Relaxed structures from a DFT study of an adlayer of CO on Mo(111)

They can include metastable forms and reference structures, such as a clean host or a free molecule. Learned potentials proposed many of the starting structures, and made any amorphous part.

A slab (CMo84O), relaxed in rev-vdW-DF2 with the first 42 atoms held:
86
Lattice="11.7814 0 0 -5.8907 10.203 0 0 0 27.5" pbc="T T F"
Mo 9.257 0.486 6
Mo 1.683 1.943 6
Mo 5.891 3.401 6
Mo -1.683 4.859 6
Mo 2.525 6.316 6
Mo 6.732 7.774 6
Mo -0.841 9.231 6
Mo 6.732 0.972 6.909
Mo -0.841 2.429 6.909
Mo 3.366 3.887 6.909
Mo 7.574 5.344 6.909
Mo 0 6.802 6.909
Mo 4.208 8.26 6.909
Mo -3.366 9.717 6.909
Mo 0 0 7.818
Mo 4.208 1.458 7.818
Mo 8.415 2.915 7.818
Mo 0.842 4.373 7.818
Mo 5.049 5.83 7.818
Mo -2.525 7.288 7.818
Mo 1.683 8.745 7.818
Mo 9.257 0.486 8.727
Mo 1.683 1.943 8.727
Mo 5.891 3.401 8.727
Mo -1.683 4.859 8.727
Mo 2.525 6.316 8.727
Mo 6.732 7.774 8.727
Mo -0.841 9.231 8.727
Mo 6.732 0.972 9.636
Mo -0.841 2.429 9.636
Mo 3.366 3.887 9.636
Mo 7.574 5.344 9.636
Mo 0 6.802 9.636
Mo 4.208 8.26 9.636
Mo -3.366 9.717 9.636
Mo 0 0 10.545
Mo 4.208 1.458 10.545
Mo 8.415 2.915 10.545
Mo 0.842 4.373 10.545
Mo 5.049 5.83 10.545
Mo -2.525 7.288 10.545
Mo 1.683 8.745 10.545
Mo 9.264 0.489 11.459
Mo 1.682 1.947 11.468
Mo 5.883 3.404 11.466
Mo -1.68 4.856 11.465
Mo 2.52 6.311 11.465
Mo 6.739 7.775 11.465
Mo -0.842 9.232 11.465
Mo 6.725 0.966 12.394
Mo -0.84 2.427 12.404
Mo 3.36 3.88 12.408
Mo 7.573 5.339 12.392
Mo -0.001 6.811 12.366
Mo 4.211 8.253 12.398
Mo -3.37 9.709 12.41
Mo 0.008 0.003 13.294
Mo 4.184 1.452 13.3
Mo 8.401 2.905 13.286
Mo 0.82 4.383 13.311
Mo 5.051 5.827 13.288
Mo -2.507 7.281 13.283
Mo 1.695 8.762 13.273
Mo 9.257 0.484 14.272
Mo 1.678 1.96 14.296
Mo 5.856 3.391 14.278
Mo -1.714 4.857 14.274
Mo 2.541 6.286 14.27
Mo 6.77 7.773 14.292
Mo -0.891 9.229 14.279
Mo 6.717 0.967 15.01
Mo -0.863 2.398 15.029
Mo 3.355 3.88 15.046
Mo 7.544 5.338 15.012
Mo 0.074 6.928 14.99
Mo 4.213 8.247 15.005
Mo -3.384 9.69 15.053
Mo 8.377 2.872 15.737
Mo 5.052 5.836 15.742
Mo 1.721 8.78 15.745
Mo -5.889 10.199 15.749
Mo 4.194 1.455 15.751
Mo 0.709 4.436 15.79
Mo -2.544 7.135 15.876
C -0.926 5.646 16.431
O -1.74 5.94 17.395

A slab (CMo84O), relaxed in rev-vdW-DF2 with the first 42 atoms held:
86
Lattice="11.7814 0 0 -5.8907 10.203 0 0 0 27.5" pbc="T T F"
Mo 9.257 0.486 6
Mo 1.683 1.943 6
Mo 5.891 3.401 6
Mo -1.683 4.859 6
Mo 2.525 6.316 6
Mo 6.732 7.774 6
Mo -0.841 9.231 6
Mo 6.732 0.972 6.909
Mo -0.841 2.429 6.909
Mo 3.366 3.887 6.909
Mo 7.574 5.344 6.909
Mo 0 6.802 6.909
Mo 4.208 8.26 6.909
Mo -3.366 9.717 6.909
Mo 0 0 7.818
Mo 4.208 1.458 7.818
Mo 8.415 2.915 7.818
Mo 0.842 4.373 7.818
Mo 5.049 5.83 7.818
Mo -2.525 7.288 7.818
Mo 1.683 8.745 7.818
Mo 9.257 0.486 8.727
Mo 1.683 1.943 8.727
Mo 5.891 3.401 8.727
Mo -1.683 4.859 8.727
Mo 2.525 6.316 8.727
Mo 6.732 7.774 8.727
Mo -0.841 9.231 8.727
Mo 6.732 0.972 9.636
Mo -0.841 2.429 9.636
Mo 3.366 3.887 9.636
Mo 7.574 5.344 9.636
Mo 0 6.802 9.636
Mo 4.208 8.26 9.636
Mo -3.366 9.717 9.636
Mo 0 0 10.545
Mo 4.208 1.458 10.545
Mo 8.415 2.915 10.545
Mo 0.842 4.373 10.545
Mo 5.049 5.83 10.545
Mo -2.525 7.288 10.545
Mo 1.683 8.745 10.545
Mo 9.26 0.484 11.465
Mo 1.678 1.938 11.465
Mo 5.897 3.402 11.465
Mo -1.684 4.859 11.464
Mo 2.532 6.32 11.459
Mo 6.731 7.777 11.468
Mo -0.849 9.234 11.467
Mo 6.731 0.966 12.392
Mo -0.843 2.438 12.365
Mo 3.369 3.88 12.398
Mo 7.569 5.337 12.41
Mo -0.007 6.797 12.394
Mo 4.209 8.257 12.404
Mo -3.373 9.71 12.408
Mo 11.76 0.011 13.312
Mo 4.21 1.455 13.288
Mo 8.433 2.909 13.283
Mo 0.853 4.39 13.273
Mo 5.057 5.833 13.294
Mo -2.548 7.283 13.3
Mo 1.669 8.736 13.286
Mo 9.225 0.484 14.274
Mo 1.699 1.913 14.27
Mo 5.928 3.401 14.293
Mo -1.733 4.857 14.279
Mo 2.524 6.314 14.272
Mo 6.726 7.791 14.296
Mo -0.877 9.221 14.278
Mo 6.702 0.966 15.012
Mo -0.767 2.555 14.989
Mo 3.371 3.874 15.005
Mo -0.015 6.796 15.01
Mo 4.186 8.229 15.029
Mo -3.378 9.71 15.046
Mo 7.556 5.317 15.053
Mo 4.211 1.463 15.743
Mo 0.88 4.407 15.745
Mo 5.05 5.827 15.749
Mo 1.644 8.702 15.737
Mo 11.647 0.064 15.79
Mo -2.538 7.286 15.75
Mo 8.397 2.762 15.877
C 10.014 1.276 16.431
O 9.201 1.573 17.396

A slab (CMo84O), relaxed in rev-vdW-DF2 with the first 42 atoms held:
86
Lattice="11.7814 0 0 -5.8907 10.203 0 0 0 27.5" pbc="T T F"
Mo 9.257 0.486 6
Mo 1.683 1.943 6
Mo 5.891 3.401 6
Mo -1.683 4.859 6
Mo 2.525 6.316 6
Mo 6.732 7.774 6
Mo -0.841 9.231 6
Mo 6.732 0.972 6.909
Mo -0.841 2.429 6.909
Mo 3.366 3.887 6.909
Mo 7.574 5.344 6.909
Mo 0 6.802 6.909
Mo 4.208 8.26 6.909
Mo -3.366 9.717 6.909
Mo 0 0 7.818
Mo 4.208 1.458 7.818
Mo 8.415 2.915 7.818
Mo 0.842 4.373 7.818
Mo 5.049 5.83 7.818
Mo -2.525 7.288 7.818
Mo 1.683 8.745 7.818
Mo 9.257 0.486 8.727
Mo 1.683 1.943 8.727
Mo 5.891 3.401 8.727
Mo -1.683 4.859 8.727
Mo 2.525 6.316 8.727
Mo 6.732 7.774 8.727
Mo -0.841 9.231 8.727
Mo 6.732 0.972 9.636
Mo -0.841 2.429 9.636
Mo 3.366 3.887 9.636
Mo 7.574 5.344 9.636
Mo 0 6.802 9.636
Mo 4.208 8.26 9.636
Mo -3.366 9.717 9.636
Mo 0 0 10.545
Mo 4.208 1.458 10.545
Mo 8.415 2.915 10.545
Mo 0.842 4.373 10.545
Mo 5.049 5.83 10.545
Mo -2.525 7.288 10.545
Mo 1.683 8.745 10.545
Mo 9.257 0.486 11.462
Mo 1.686 1.948 11.468
Mo 5.888 3.401 11.468
Mo -1.68 4.862 11.463
Mo 2.52 6.311 11.466
Mo 6.731 7.768 11.462
Mo -0.835 9.235 11.464
Mo 6.732 0.976 12.413
Mo -0.848 2.414 12.36
Mo 3.364 3.888 12.409
Mo 7.57 5.335 12.39
Mo 0.001 6.798 12.402
Mo 4.199 8.254 12.401
Mo -3.364 9.722 12.395
Mo 4.217 1.46 13.302
Mo 8.429 2.911 13.282
Mo 0.82 4.364 13.305
Mo 5.04 5.827 13.29
Mo -2.535 7.297 13.285
Mo 1.67 8.745 13.296
Mo 5.892 10.185 13.273
Mo -1.708 4.864 14.245
Mo 9.21 0.49 14.278
Mo 1.701 1.969 14.28
Mo 5.912 3.386 14.298
Mo 2.509 6.299 14.295
Mo 6.715 7.779 14.269
Mo -0.853 9.232 14.28
Mo -0.834 2.302 14.984
Mo 3.368 3.892 15.036
Mo 7.548 5.343 15.008
Mo -0.016 6.82 15.03
Mo 4.189 8.263 15.017
Mo -3.369 9.726 15.013
Mo 6.734 0.999 15.057
Mo 5.035 5.832 15.742
Mo -2.554 7.315 15.733
Mo 1.672 8.729 15.747
Mo 5.903 10.157 15.745
Mo 4.215 1.456 15.752
Mo 0.694 4.359 15.802
Mo 8.458 3.051 15.877
C -1.232 3.817 16.494
O -2.131 3.857 17.413

A slab (CMo84O), relaxed in rev-vdW-DF2 with the first 42 atoms held:
86
Lattice="11.7814 0 0 -5.8907 10.203 0 0 0 27.5" pbc="T T F"
Mo 9.257 0.486 6
Mo 1.683 1.943 6
Mo 5.891 3.401 6
Mo -1.683 4.859 6
Mo 2.525 6.316 6
Mo 6.732 7.774 6
Mo -0.841 9.231 6
Mo 6.732 0.972 6.909
Mo -0.841 2.429 6.909
Mo 3.366 3.887 6.909
Mo 7.574 5.344 6.909
Mo 0 6.802 6.909
Mo 4.208 8.26 6.909
Mo -3.366 9.717 6.909
Mo 0 0 7.818
Mo 4.208 1.458 7.818
Mo 8.415 2.915 7.818
Mo 0.842 4.373 7.818
Mo 5.049 5.83 7.818
Mo -2.525 7.288 7.818
Mo 1.683 8.745 7.818
Mo 9.257 0.486 8.727
Mo 1.683 1.943 8.727
Mo 5.891 3.401 8.727
Mo -1.683 4.859 8.727
Mo 2.525 6.316 8.727
Mo 6.732 7.774 8.727
Mo -0.841 9.231 8.727
Mo 6.732 0.972 9.636
Mo -0.841 2.429 9.636
Mo 3.366 3.887 9.636
Mo 7.574 5.344 9.636
Mo 0 6.802 9.636
Mo 4.208 8.26 9.636
Mo -3.366 9.717 9.636
Mo 0 0 10.545
Mo 4.208 1.458 10.545
Mo 8.415 2.915 10.545
Mo 0.842 4.373 10.545
Mo 5.049 5.83 10.545
Mo -2.525 7.288 10.545
Mo 1.683 8.745 10.545
Mo 9.257 0.48 11.46
Mo 1.689 1.948 11.466
Mo 5.888 3.406 11.467
Mo -1.681 4.862 11.464
Mo 2.527 6.318 11.47
Mo 6.726 7.772 11.463
Mo -0.841 9.226 11.466
Mo 6.727 0.967 12.398
Mo -0.842 2.433 12.398
Mo 3.365 3.89 12.41
Mo 7.584 5.334 12.36
Mo -0.002 6.802 12.41
Mo 4.204 8.254 12.401
Mo -3.367 9.715 12.39
Mo -0.005 0.011 13.288
Mo 4.199 1.451 13.289
Mo 8.419 2.896 13.273
Mo 0.844 4.39 13.3
Mo 5.064 5.834 13.309
Mo -2.543 7.271 13.282
Mo 1.679 8.734 13.297
Mo 6.738 7.792 14.249
Mo 9.25 0.484 14.276
Mo 1.683 1.97 14.278
Mo 5.85 3.401 14.276
Mo -1.664 4.893 14.283
Mo 2.538 6.308 14.298
Mo -0.866 9.192 14.29
Mo 6.715 0.968 15.005
Mo -0.847 2.44 15.013
Mo 3.361 3.887 15.048
Mo 7.632 5.226 14.985
Mo 4.191 8.282 15.03
Mo -3.362 9.726 15.011
Mo -0.024 6.823 15.052
Mo 11.754 0.035 15.734
Mo 4.204 1.44 15.741
Mo 8.418 2.862 15.746
Mo 1.669 8.739 15.75
Mo 0.845 4.38 15.751
Mo 5.164 5.906 15.804
Mo -2.656 7.365 15.876
C 7.008 6.683 16.483
O -4.088 7.258 17.41

A slab (C4Mo84O4), relaxed in rev-vdW-DF2 with the first 42 atoms held:
92
Lattice="11.7814 0 0 -5.8907 10.203 0 0 0 27.5" pbc="T T F"
Mo 9.257 0.486 6
Mo 1.683 1.943 6
Mo 5.891 3.401 6
Mo -1.683 4.859 6
Mo 2.525 6.316 6
Mo 6.732 7.774 6
Mo -0.841 9.231 6
Mo 6.732 0.972 6.909
Mo -0.841 2.429 6.909
Mo 3.366 3.887 6.909
Mo 7.574 5.344 6.909
Mo 0 6.802 6.909
Mo 4.208 8.26 6.909
Mo -3.366 9.717 6.909
Mo 0 0 7.818
Mo 4.208 1.458 7.818
Mo 8.415 2.915 7.818
Mo 0.842 4.373 7.818
Mo 5.049 5.83 7.818
Mo -2.525 7.288 7.818
Mo 1.683 8.745 7.818
Mo 9.257 0.486 8.727
Mo 1.683 1.943 8.727
Mo 5.891 3.401 8.727
Mo -1.683 4.859 8.727
Mo 2.525 6.316 8.727
Mo 6.732 7.774 8.727
Mo -0.841 9.231 8.727
Mo 6.732 0.972 9.636
Mo -0.841 2.429 9.636
Mo 3.366 3.887 9.636
Mo 7.574 5.344 9.636
Mo 0 6.802 9.636
Mo 4.208 8.26 9.636
Mo -3.366 9.717 9.636
Mo 0 0 10.545
Mo 4.208 1.458 10.545
Mo 8.415 2.915 10.545
Mo 0.842 4.373 10.545
Mo 5.049 5.83 10.545
Mo -2.525 7.288 10.545
Mo 1.683 8.745 10.545
Mo 9.261 0.48 11.464
Mo 1.692 1.945 11.47
Mo 5.899 3.403 11.469
Mo -1.676 4.863 11.475
Mo 2.521 6.307 11.47
Mo 6.732 7.76 11.471
Mo -0.847 9.219 11.462
Mo 6.727 0.981 12.384
Mo -0.846 2.431 12.365
Mo 3.372 3.894 12.388
Mo 7.573 5.334 12.36
Mo 0.016 6.794 12.357
Mo 4.194 8.252 12.393
Mo -3.381 9.719 12.381
Mo 4.223 1.441 13.294
Mo 8.446 2.897 13.288
Mo 0.865 4.36 13.333
Mo 5.051 5.81 13.31
Mo -2.54 7.274 13.339
Mo 1.659 8.746 13.295
Mo 5.882 10.181 13.291
Mo 9.203 0.484 14.23
Mo 1.671 1.979 14.241
Mo -1.677 4.892 14.222
Mo 6.698 7.75 14.204
Mo -0.87 9.232 14.16
Mo 5.911 3.427 14.25
Mo 2.547 6.343 14.252
Mo 6.742 1.008 15.025
Mo -0.809 2.309 14.992
Mo 3.451 3.746 15.036
Mo 7.571 5.235 15.023
Mo 0.004 6.785 15.005
Mo 4.15 8.319 15.032
Mo -3.394 9.762 15.006
Mo 4.213 1.412 15.778
Mo 5.889 10.177 15.77
Mo 8.537 3.047 15.892
Mo 0.826 4.432 15.894
Mo -2.583 7.393 15.896
Mo 1.482 8.839 15.875
Mo 4.954 6.042 15.994
C 2.825 5.3 16.345
C 7.101 6.785 16.377
C -1.131 3.882 16.46
C -0.726 8.187 16.498
O -2.038 3.902 17.38
O 3.335 5.926 17.361
O 6.29 7.001 17.357
O -0.038 8.836 17.364

A slab (C4Mo84O4), relaxed in rev-vdW-DF2 with the first 42 atoms held:
92
Lattice="11.7814 0 0 -5.8907 10.203 0 0 0 27.5" pbc="T T F"
Mo 9.257 0.486 6
Mo 1.683 1.943 6
Mo 5.891 3.401 6
Mo -1.683 4.859 6
Mo 2.525 6.316 6
Mo 6.732 7.774 6
Mo -0.841 9.231 6
Mo 6.732 0.972 6.909
Mo -0.841 2.429 6.909
Mo 3.366 3.887 6.909
Mo 7.574 5.344 6.909
Mo 0 6.802 6.909
Mo 4.208 8.26 6.909
Mo -3.366 9.717 6.909
Mo 0 0 7.818
Mo 4.208 1.458 7.818
Mo 8.415 2.915 7.818
Mo 0.842 4.373 7.818
Mo 5.049 5.83 7.818
Mo -2.525 7.288 7.818
Mo 1.683 8.745 7.818
Mo 9.257 0.486 8.727
Mo 1.683 1.943 8.727
Mo 5.891 3.401 8.727
Mo -1.683 4.859 8.727
Mo 2.525 6.316 8.727
Mo 6.732 7.774 8.727
Mo -0.841 9.231 8.727
Mo 6.732 0.972 9.636
Mo -0.841 2.429 9.636
Mo 3.366 3.887 9.636
Mo 7.574 5.344 9.636
Mo 0 6.802 9.636
Mo 4.208 8.26 9.636
Mo -3.366 9.717 9.636
Mo 0 0 10.545
Mo 4.208 1.458 10.545
Mo 8.415 2.915 10.545
Mo 0.842 4.373 10.545
Mo 5.049 5.83 10.545
Mo -2.525 7.288 10.545
Mo 1.683 8.745 10.545
Mo 9.264 0.491 11.476
Mo 1.681 1.949 11.472
Mo 5.899 3.396 11.469
Mo -1.688 4.849 11.471
Mo 2.516 6.304 11.465
Mo 6.733 7.766 11.463
Mo -0.83 9.227 11.461
Mo 3.379 3.88 12.349
Mo -3.36 9.716 12.347
Mo 6.73 0.977 12.383
Mo -0.848 2.421 12.377
Mo 7.568 5.344 12.402
Mo -0.012 6.798 12.384
Mo 4.199 8.267 12.386
Mo 4.238 1.421 13.281
Mo 8.417 2.9 13.336
Mo 0.83 4.365 13.342
Mo 5.019 5.819 13.295
Mo -2.536 7.283 13.299
Mo 1.683 8.742 13.295
Mo -5.857 10.175 13.302
Mo 1.716 1.969 14.205
Mo -1.712 4.849 14.226
Mo 2.503 6.329 14.182
Mo 6.67 7.75 14.236
Mo -0.863 9.264 14.234
Mo 9.256 0.528 14.264
Mo 5.899 3.42 14.262
Mo 6.757 0.852 15.03
Mo -0.789 2.292 15.023
Mo 3.386 3.79 14.986
Mo 7.505 5.421 15.048
Mo -0.033 6.87 15.011
Mo 4.193 8.278 15.015
Mo -3.309 9.655 14.998
Mo 0.161 0.037 15.825
Mo -2.543 7.264 15.775
Mo 1.682 8.72 15.78
Mo 8.365 3.045 15.927
Mo 0.764 4.491 15.878
Mo 4.85 5.942 15.88
Mo 4.188 1.627 16.019
C -1.295 3.909 16.311
C 6.288 2.44 16.384
C 2.691 5.261 16.401
C 2.075 0.79 16.58
O -2.16 3.962 17.304
O 3.355 5.855 17.342
O 5.485 2.567 17.391
O 2.651 1.436 17.501

A slab (C4Mo84O4), relaxed in rev-vdW-DF2 with the first 42 atoms held:
92
Lattice="11.7814 0 0 -5.8907 10.203 0 0 0 27.5" pbc="T T F"
Mo 9.257 0.486 6
Mo 1.683 1.943 6
Mo 5.891 3.401 6
Mo -1.683 4.859 6
Mo 2.525 6.316 6
Mo 6.732 7.774 6
Mo -0.841 9.231 6
Mo 6.732 0.972 6.909
Mo -0.841 2.429 6.909
Mo 3.366 3.887 6.909
Mo 7.574 5.344 6.909
Mo 0 6.802 6.909
Mo 4.208 8.26 6.909
Mo -3.366 9.717 6.909
Mo 0 0 7.818
Mo 4.208 1.458 7.818
Mo 8.415 2.915 7.818
Mo 0.842 4.373 7.818
Mo 5.049 5.83 7.818
Mo -2.525 7.288 7.818
Mo 1.683 8.745 7.818
Mo 9.257 0.486 8.727
Mo 1.683 1.943 8.727
Mo 5.891 3.401 8.727
Mo -1.683 4.859 8.727
Mo 2.525 6.316 8.727
Mo 6.732 7.774 8.727
Mo -0.841 9.231 8.727
Mo 6.732 0.972 9.636
Mo -0.841 2.429 9.636
Mo 3.366 3.887 9.636
Mo 7.574 5.344 9.636
Mo 0 6.802 9.636
Mo 4.208 8.26 9.636
Mo -3.366 9.717 9.636
Mo 0 0 10.545
Mo 4.208 1.458 10.545
Mo 8.415 2.915 10.545
Mo 0.842 4.373 10.545
Mo 5.049 5.83 10.545
Mo -2.525 7.288 10.545
Mo 1.683 8.745 10.545
Mo 9.261 0.48 11.464
Mo 1.692 1.945 11.47
Mo 5.899 3.403 11.468
Mo -1.676 4.863 11.475
Mo 2.521 6.307 11.47
Mo 6.732 7.76 11.471
Mo -0.847 9.219 11.463
Mo 6.727 0.98 12.384
Mo -0.846 2.431 12.366
Mo 3.372 3.894 12.387
Mo 7.573 5.334 12.361
Mo 0.015 6.794 12.357
Mo 4.195 8.251 12.393
Mo -3.381 9.719 12.381
Mo 4.223 1.441 13.294
Mo 8.446 2.896 13.287
Mo 0.865 4.36 13.333
Mo 5.051 5.81 13.31
Mo -2.54 7.274 13.34
Mo 1.659 8.746 13.295
Mo 5.882 10.181 13.291
Mo 9.202 0.484 14.23
Mo 1.672 1.979 14.24
Mo 5.911 3.426 14.25
Mo -1.677 4.892 14.223
Mo 6.699 7.751 14.204
Mo -0.87 9.232 14.16
Mo 2.547 6.343 14.251
Mo 6.742 1.008 15.025
Mo -0.809 2.309 14.992
Mo 3.449 3.749 15.035
Mo 7.57 5.235 15.023
Mo 0.005 6.785 15.005
Mo 4.15 8.319 15.031
Mo -3.394 9.763 15.007
Mo 4.213 1.41 15.778
Mo 5.889 10.177 15.77
Mo 8.536 3.047 15.891
Mo 0.826 4.431 15.894
Mo -2.583 7.393 15.895
Mo 1.481 8.838 15.875
Mo 4.954 6.043 15.994
C 2.826 5.297 16.35
C 7.102 6.787 16.375
C -1.133 3.883 16.459
C -0.725 8.187 16.497
O -2.039 3.903 17.379
O 3.336 5.924 17.364
O 6.289 7.001 17.356
O -0.039 8.838 17.364

A slab (C4Mo84O4), relaxed in rev-vdW-DF2 with the first 42 atoms held:
92
Lattice="11.7814 0 0 -5.8907 10.203 0 0 0 27.5" pbc="T T F"
Mo 9.257 0.486 6
Mo 1.683 1.943 6
Mo 5.891 3.401 6
Mo -1.683 4.859 6
Mo 2.525 6.316 6
Mo 6.732 7.774 6
Mo -0.841 9.231 6
Mo 6.732 0.972 6.909
Mo -0.841 2.429 6.909
Mo 3.366 3.887 6.909
Mo 7.574 5.344 6.909
Mo 0 6.802 6.909
Mo 4.208 8.26 6.909
Mo -3.366 9.717 6.909
Mo 0 0 7.818
Mo 4.208 1.458 7.818
Mo 8.415 2.915 7.818
Mo 0.842 4.373 7.818
Mo 5.049 5.83 7.818
Mo -2.525 7.288 7.818
Mo 1.683 8.745 7.818
Mo 9.257 0.486 8.727
Mo 1.683 1.943 8.727
Mo 5.891 3.401 8.727
Mo -1.683 4.859 8.727
Mo 2.525 6.316 8.727
Mo 6.732 7.774 8.727
Mo -0.841 9.231 8.727
Mo 6.732 0.972 9.636
Mo -0.841 2.429 9.636
Mo 3.366 3.887 9.636
Mo 7.574 5.344 9.636
Mo 0 6.802 9.636
Mo 4.208 8.26 9.636
Mo -3.366 9.717 9.636
Mo 0 0 10.545
Mo 4.208 1.458 10.545
Mo 8.415 2.915 10.545
Mo 0.842 4.373 10.545
Mo 5.049 5.83 10.545
Mo -2.525 7.288 10.545
Mo 1.683 8.745 10.545
Mo 9.261 0.486 11.472
Mo 1.682 1.951 11.469
Mo 5.897 3.397 11.465
Mo -1.675 4.859 11.471
Mo 2.52 6.309 11.476
Mo 6.726 7.763 11.465
Mo -0.834 9.223 11.46
Mo 7.569 5.328 12.348
Mo -3.363 9.715 12.336
Mo 6.727 0.982 12.41
Mo -0.847 2.431 12.364
Mo 3.374 3.891 12.373
Mo 0.004 6.808 12.401
Mo 4.19 8.257 12.389
Mo 4.219 1.422 13.272
Mo 8.442 2.903 13.298
Mo 5.041 5.792 13.296
Mo -2.542 7.28 13.298
Mo 1.669 8.773 13.317
Mo 5.893 10.184 13.292
Mo 0.853 4.379 13.351
Mo 9.236 0.518 14.243
Mo 1.683 1.982 14.193
Mo -1.675 4.894 14.214
Mo 2.535 6.338 14.246
Mo 6.657 7.755 14.183
Mo -0.845 9.25 14.237
Mo 5.898 3.378 14.27
Mo -0.804 2.336 15.001
Mo 3.441 3.755 15.022
Mo 7.539 5.264 14.997
Mo -0.031 6.875 15.04
Mo 4.174 8.281 15.019
Mo -3.346 9.669 14.968
Mo 6.713 1.019 15.067
Mo 0.141 0.061 15.836
Mo -2.689 7.282 15.791
Mo 1.644 8.783 15.77
Mo 4.093 1.459 15.901
Mo 8.513 3.042 15.893
Mo 0.803 4.489 15.892
Mo 4.935 6.006 16.002
C 2.783 5.296 16.349
C -1.175 3.926 16.429
C 7.077 6.673 16.507
C 1.96 0.737 16.651
O -2.074 3.922 17.364
O 3.336 5.897 17.362
O 2.689 1.334 17.498
O 6.259 6.896 17.451

A slab (C7Mo84O7), relaxed in rev-vdW-DF2 with the first 42 atoms held:
98
Lattice="11.7814 0 0 -5.8907 10.203 0 0 0 27.5" pbc="T T F"
Mo 9.257 0.486 6
Mo 1.683 1.943 6
Mo 5.891 3.401 6
Mo -1.683 4.859 6
Mo 2.525 6.316 6
Mo 6.732 7.774 6
Mo -0.841 9.231 6
Mo 6.732 0.972 6.909
Mo -0.841 2.429 6.909
Mo 3.366 3.887 6.909
Mo 7.574 5.344 6.909
Mo 0 6.802 6.909
Mo 4.208 8.26 6.909
Mo -3.366 9.717 6.909
Mo 0 0 7.818
Mo 4.208 1.458 7.818
Mo 8.415 2.915 7.818
Mo 0.842 4.373 7.818
Mo 5.049 5.83 7.818
Mo -2.525 7.288 7.818
Mo 1.683 8.745 7.818
Mo 9.257 0.486 8.727
Mo 1.683 1.943 8.727
Mo 5.891 3.401 8.727
Mo -1.683 4.859 8.727
Mo 2.525 6.316 8.727
Mo 6.732 7.774 8.727
Mo -0.841 9.231 8.727
Mo 6.732 0.972 9.636
Mo -0.841 2.429 9.636
Mo 3.366 3.887 9.636
Mo 7.574 5.344 9.636
Mo 0 6.802 9.636
Mo 4.208 8.26 9.636
Mo -3.366 9.717 9.636
Mo 0 0 10.545
Mo 4.208 1.458 10.545
Mo 8.415 2.915 10.545
Mo 0.842 4.373 10.545
Mo 5.049 5.83 10.545
Mo -2.525 7.288 10.545
Mo 1.683 8.745 10.545
Mo 9.265 0.49 11.471
Mo 1.693 1.942 11.476
Mo 5.896 3.408 11.475
Mo -1.677 4.866 11.474
Mo 2.538 6.32 11.467
Mo 6.736 7.785 11.477
Mo -0.837 9.242 11.473
Mo 6.741 0.966 12.337
Mo 7.574 5.351 12.35
Mo 0.009 6.8 12.332
Mo -0.84 2.436 12.355
Mo 3.364 3.889 12.353
Mo 4.202 8.272 12.358
Mo -3.362 9.706 12.374
Mo 0.008 0.022 13.342
Mo 4.236 1.466 13.338
Mo 8.435 2.936 13.293
Mo 0.853 4.406 13.297
Mo 5.06 5.848 13.343
Mo -2.489 7.304 13.312
Mo 1.68 8.737 13.307
Mo 9.21 0.479 14.209
Mo 1.657 1.91 14.195
Mo 5.887 3.366 14.192
Mo -1.716 4.849 14.215
Mo 2.507 6.317 14.18
Mo 6.699 7.756 14.21
Mo -0.84 9.183 14.201
Mo 6.775 0.967 14.988
Mo -0.827 2.524 15.004
Mo 3.371 3.91 14.999
Mo 7.625 5.373 14.995
Mo 4.188 8.305 15.017
Mo -3.308 9.753 15.016
Mo -0.024 6.747 15.074
Mo 4.132 1.447 15.922
Mo 0.897 4.224 15.923
Mo 4.988 5.777 15.904
Mo 5.83 10.164 15.895
Mo 8.287 2.77 16.019
Mo -2.774 7.235 16.048
Mo 1.567 8.557 16.038
C 10.018 1.311 16.435
C 6.571 4.269 16.428
C -4.521 8.664 16.425
C 2.504 2.644 16.541
C 3.286 7.053 16.47
C -0.068 10.122 16.483
C -0.948 6.097 16.713
O 9.193 1.429 17.409
O 1.625 2.944 17.428
O 6.824 3.477 17.404
O 2.445 7.2 17.425
O -4.198 7.89 17.411
O 0.112 9.324 17.45
O -1.726 6.024 17.658
